Relaxed point defects in O3La3Se2Cu (P4/nmm)

Each is one defect in a periodic cell, named by the atoms that it adds and removes. Nearby atoms may have rearranged, and its site needn't be the most stable one. Unless it was free, the lattice is the bulk crystal's, which may come from another functional.

Cu in place of one La atom (Cu11La29O30Se20, charge -1, atomic moments summing to 1 μB), relaxed in r2SCAN:
90
Lattice="8.072 -4.036 0 4.036 8.072 0 0 0 21.6213" pbc="T T T"
O 5.053 -1.018 0.04
O 3.036 5.036 0.035
Cu 1.017 1.001 0.13
O 7.052 0.989 0.063
O 5.041 3.037 0.064
O 9.102 2.999 0.064
O 7.09 5.047 0.061
La 9.082 0.899 1.297
La 4.952 1.008 1.295
La 9.19 5.027 1.295
La 5.063 5.136 1.297
Se 7.065 3.028 3.211
Se 3.111 -1.127 3.265
Se 6.986 -0.893 3.267
Se 10.989 2.939 3.265
Se 3.144 3.112 3.264
La 1.008 1.01 4.972
La 5.062 1.009 5.123
La 9.081 1.028 5.121
La 5.044 5.029 5.123
La 9.062 5.049 5.124
O 7.083 -3.024 6.314
O 9.083 -1.029 6.305
O 3.006 1.008 6.312
O 5.042 7.085 6.307
O 5.044 -1.007 6.394
O 7.068 1.015 6.403
O 5.049 3.023 6.397
O 9.076 3.033 6.396
O 3.027 5.046 6.4
O 7.058 5.043 6.404
La 3.005 -0.988 7.565
La 7.083 -1.025 7.563
La 3.007 3.009 7.565
La 7.063 3.029 7.627
La 11.117 3.048 7.565
Se 1.007 1.009 9.341
Se 5.039 1.009 9.341
Se 9.084 1.001 9.341
Se 9.087 5.052 9.341
Se 5.043 5.051 9.358
Cu 7.048 -3.043 10.819
Cu 5.03 -0.993 10.813
Cu 9.096 -1.023 10.818
Cu 3.027 1.012 10.822
Cu 7.079 1.022 10.813
Cu 5.026 3.011 10.814
Cu 9.089 3.03 10.812
Cu 7.077 5.032 10.816
Cu 3.012 5.061 10.817
Cu 5.062 7.078 10.82
Se 3.029 -1.011 12.323
Se 7.062 -1.007 12.306
Se 3.026 3.032 12.324
Se 7.062 3.025 12.316
Se 11.101 3.028 12.323
La 1.009 1.01 14.014
La 5.05 1.01 14.024
La 9.08 1.014 14.024
La 5.046 5.041 14.026
La 9.076 5.045 14.024
O 7.062 -3.026 15.262
O 5.045 -1.008 15.267
O 9.081 -1.007 15.255
O 3.029 1.009 15.263
O 7.065 1.01 15.278
O 5.046 3.025 15.271
O 9.08 3.03 15.271
O 3.027 5.046 15.275
O 7.062 5.044 15.279
O 5.045 7.063 15.255
La 3.022 -1.004 16.501
La 7.067 -1.012 16.501
La 3.022 3.024 16.501
La 7.063 3.027 16.521
La 11.103 3.033 16.502
Se 1.015 1.01 18.392
Se 5.057 1.005 18.449
Se 9.08 1.016 18.449
Se 5.05 5.033 18.448
Se 9.079 5.039 18.448
La 3.062 -1.053 20.403
La 7.045 -0.983 20.403
La 3.071 3.044 20.402
La 11.073 2.991 20.402
La 7.072 3.016 20.501
O 7.119 -3.034 21.563
O 9.091 -1.065 21.565
O 2.986 0.999 21.564
O 5.051 7.103 21.566
